Relaxed structures from a DFT study of the aqueous equilibrium [Ag(NH3)(H2O)]⁺ ⇌ [Ag(NH3)(OH)] + H⁺

They can include metastable forms and fragments. Learned potentials proposed many of the starting structures.

A dissolved species (1 Ag, 5 H, 1 N and 1 O atoms, charge +1, singlet), relaxed in B3LYP-D4 in a continuum of water:
8
pbc="F F F"
Ag -0.283 -0.12 -0.017
N 1.544 0.871 -0.5
H 1.867 0.63 -1.442
H 1.445 1.889 -0.465
H 2.293 0.617 0.149
O -2.153 -1.148 0.419
H -2.017 -2.045 0.768
H -2.695 -0.693 1.087

A dissolved species (1 Ag, 7 H, 1 N and 2 O atoms, charge +1, singlet), relaxed in B3LYP-D4 in a continuum of water:
11
pbc="F F F"
Ag 0.188 -0.359 0.36
N -1.621 -1.44 0.86
H -1.46 -2.166 1.562
H -2.021 -1.9 0.038
H -2.339 -0.815 1.233
O -0.156 1.097 -1.794
O 2.263 0.485 0.232
H 2.249 1.45 0.112
H -0.614 1.912 -1.534
H 0.714 1.398 -2.098
H 2.796 0.337 1.03

A dissolved species (1 Ag, 9 H, 1 N and 3 O atoms, charge +1, singlet), relaxed in B3LYP-D4 in a continuum of water:
14
pbc="F F F"
Ag -0.327 0.278 -0.059
N -1.873 1.434 -1.121
H -2.809 1.056 -0.963
H -1.717 1.435 -2.132
H -1.891 2.412 -0.821
O 1.715 0.96 1.152
O 1.272 -1.489 -0.975
O -0.235 -1.549 1.603
H -1.095 -1.974 1.745
H 2.169 -1.121 -0.957
H 1.698 0.528 2.021
H 1.714 1.909 1.353
H 0.265 -2.18 1.059
H 1.114 -1.698 -1.909

A dissolved species (1 Ag, 7 H, 1 N and 2 O atoms, charge +1, singlet), relaxed in B3LYP-D4 in a continuum of water:
11
pbc="F F F"
Ag -0.052 -0.321 0.473
N 1.995 -0.801 0.981
H 2.305 -0.299 1.818
H 2.637 -0.549 0.225
H 2.124 -1.799 1.166
O -0.121 1.382 -1.546
O -2.275 -0.089 0.37
H -0.682 0.996 -2.237
H -0.616 2.16 -1.245
H -2.55 0.24 -0.502
H -2.764 -0.919 0.496

A dissolved species (1 Ag, 7 H, 1 N and 2 O atoms, charge +1, singlet), relaxed in B3LYP-D4 in a continuum of water:
11
pbc="F F F"
Ag 0.171 0.448 -0.361
N 0.997 -0.96 -1.78
H 1.09 -0.559 -2.716
H 1.927 -1.279 -1.496
H 0.408 -1.793 -1.865
O -0.465 2.272 0.774
O -1.31 -0.676 1.495
H -0.741 2.045 1.677
H 0.239 2.934 0.88
H -1.61 -1.539 1.169
H -0.707 -0.894 2.224

A dissolved species with 12 outer waters (1 Ag, 33 H, 1 N and 15 O atoms, charge +1, singlet), relaxed in B3LYP-D4 in a continuum of water:
50
pbc="F F F"
Ag 0.882 1.028 -0.993
N -0.427 2.653 -0.573
H -1.38 2.339 -0.363
H -0.487 3.311 -1.353
H -0.06 3.161 0.239
O 3.659 1.812 1.291
O 2.378 -0.457 -1.46
O -0.594 -2.345 -0.067
H -0.958 -1.567 0.425
H 3.26 0.014 -1.463
H 3.351 0.989 1.736
H 2.905 2.434 1.396
H 0.355 -2.389 0.183
H 2.214 -0.863 -2.36
O 2.133 -2.264 0.525
H 2.7 -3.042 0.417
H 2.326 -1.672 -0.247
O 0.279 1.049 2.791
H -0.423 0.628 2.238
H 1.057 0.452 2.725
O 4.538 1.045 -1.157
H 4.253 1.373 -0.262
H 5.385 0.597 -1.01
O -2.136 0.456 -3.028
H -2.795 0.339 -3.728
H -1.694 -0.425 -2.942
O -5.318 -0.137 0.406
H -5.651 -0.856 -0.152
H -4.893 -0.586 1.171
O 1.34 3.33 1.794
H 1.424 3.977 2.509
H 0.897 2.538 2.204
O 1.636 -1.564 -3.751
H 2.057 -2.417 -3.935
H 0.723 -1.784 -3.433
O 2.602 -0.463 2.506
H 2.48 -1.198 1.852
H 3.018 -0.862 3.285
O -3.098 1.215 -0.569
H -3.938 0.755 -0.338
H -2.84 0.898 -1.468
O -1.659 -0.201 1.28
H -2.119 0.347 0.594
H -2.39 -0.575 1.82
O -0.846 -1.949 -2.695
H -1.361 -2.693 -3.04
H -0.755 -2.115 -1.711
O -3.917 -1.235 2.579
H -4.167 -0.881 3.448
H -3.946 -2.2 2.683

A dissolved species with 12 outer waters (1 Ag, 31 H, 1 N and 14 O atoms, charge +1, singlet), relaxed in B3LYP-D4 in a continuum of water:
47
pbc="F F F"
Ag 0.128 -1.331 0.967
N 2.106 -2.036 1.442
H 2.569 -1.393 2.097
H 2.69 -2.072 0.601
H 2.105 -2.966 1.863
O 0.598 1.136 -0.051
O -2.018 -0.983 0.729
H 0.33 0.97 -0.984
H -0.05 1.778 0.323
H -2.257 -0.6 -0.17
H -2.544 -1.816 0.836
O 3.434 0.304 2.914
H 4.366 0.161 3.134
H 3.442 0.665 1.996
O -2.631 0.093 -1.606
H -1.758 0.199 -2.048
H -2.918 1.01 -1.368
O 3.235 1.125 0.282
H 2.252 1.233 0.151
H 3.637 1.955 -0.014
O -5.241 1.766 1.219
H -5.833 2.406 1.646
H -5.812 1.017 0.983
O -3.425 2.608 -0.777
H -4.13 2.37 -0.138
H -2.655 2.82 -0.205
O -2.789 1.048 2.446
H -3.683 1.286 2.119
H -2.531 0.272 1.894
O -1.293 2.802 1.035
H -1.803 2.225 1.666
H -1.039 3.593 1.534
O -0.068 0.314 -2.598
H 0.189 0.77 -3.413
H 0.454 -0.534 -2.573
O 5.758 -1.246 -2.909
H 5.563 -0.719 -3.7
H 6.583 -0.868 -2.565
O 1.365 -1.954 -2.361
H 2.198 -1.706 -1.879
H 0.906 -2.574 -1.773
O 3.649 -1.247 -1.092
H 3.585 -0.357 -0.674
H 4.408 -1.205 -1.717
O -3.39 -3.286 1.118
H -3.342 -3.884 0.355
H -4.34 -3.15 1.262

A dissolved species (1 Ag, 4 H, 1 N and 1 O atoms, singlet), relaxed in B3LYP-D4 in a continuum of water:
7
pbc="F F F"
Ag -0.466 0.34 0.482
N 0.597 -0.696 -1.048
H 0.795 -0.096 -1.854
H 1.496 -1.049 -0.711
H 0.073 -1.503 -1.398
O -1.561 1.328 1.94
H -0.934 1.675 2.59

A dissolved species with 12 outer waters (1 Ag, 28 H, 1 N and 13 O atoms, singlet), relaxed in B3LYP-D4 in a continuum of water:
43
pbc="F F F"
Ag 0.907 -1.661 0.719
N 3.022 -1.767 0.596
H 3.27 -2.174 -0.316
H 3.426 -0.824 0.64
H 3.453 -2.334 1.329
O -1.165 -1.521 0.667
H -1.63 -2.211 1.177
O -2.483 0.657 1.115
H -2.682 0.98 0.212
H -1.933 -0.187 0.957
O -2.489 1.505 -1.599
H -3.138 1.983 -2.136
H -1.72 2.116 -1.487
O -4.456 -0.809 2.298
H -3.8 -0.188 1.887
H -4.623 -0.452 3.184
O 1.004 -0.887 -2.815
H 0.928 -0.787 -3.776
H 0.063 -0.997 -2.488
O -1.513 -1.123 -1.921
H -1.43 -1.351 -0.946
H -1.893 -0.218 -1.919
O 3.015 -2.73 -2.269
H 3.739 -2.465 -2.856
H 2.284 -2.101 -2.474
O -0.241 2.951 -0.999
H -0.197 3.902 -1.181
H -0.292 2.863 -0.004
O -0.503 2.51 1.629
H -1.208 1.822 1.545
H 0.294 2.041 1.974
O 1.775 1.248 2.562
H 2.442 1.262 1.831
H 2.182 1.75 3.284
O 3.512 1.189 0.448
H 4.209 1.861 0.409
H 2.971 1.311 -0.38
O -2.942 -3.136 2.315
H -3.44 -3.804 1.821
H -3.535 -2.346 2.34
O 1.989 1.479 -1.747
H 1.195 2.012 -1.511
H 1.636 0.635 -2.117

A dissolved species with 12 outer waters (1 Ag, 30 H, 1 N and 14 O atoms, singlet), relaxed in B3LYP-D4 in a continuum of water:
46
pbc="F F F"
Ag 0.604 -2.412 -0.937
N 0.443 -3.02 -2.971
H 1.118 -2.479 -3.531
H 0.643 -4.013 -3.113
H -0.489 -2.843 -3.353
O 0.849 -1.705 1.039
H 1.175 -2.425 1.598
O 3.105 -0.454 0.037
H 2.34 -0.909 0.473
H 3.209 0.383 0.541
O 1.957 0.638 -2.217
H 2.322 0.173 -1.421
H 0.993 0.42 -2.261
O 0.735 0.643 2.385
H 0.773 -0.226 1.899
H 0.156 1.226 1.831
O -0.716 0.203 -2.624
H -1.001 0.959 -3.158
H -1.289 0.234 -1.814
O -0.709 2.319 0.769
H 0.007 2.566 0.144
H -1.283 1.675 0.289
O -2.659 -0.924 3.921
H -1.862 -0.488 4.316
H -2.837 -1.688 4.49
O -4.949 0.734 -0.859
H -5.173 0.615 -1.796
H -5.236 1.639 -0.657
O -0.379 0.277 4.813
H 0.053 0.45 3.932
H -0.516 1.153 5.205
O -1.862 -1.677 1.362
H -0.869 -1.703 1.339
H -2.114 -1.424 2.28
O 3.002 1.982 1.471
H 2.581 2.455 0.721
H 2.241 1.548 1.923
O -2.238 0.347 -0.384
H -3.199 0.483 -0.544
H -2.159 -0.405 0.263
O 1.566 2.94 -0.768
H 1.677 3.755 -1.279
H 1.744 2.196 -1.396
O 2.483 -1.18 -4.26
H 2.388 -0.507 -3.545
H 3.379 -1.531 -4.154
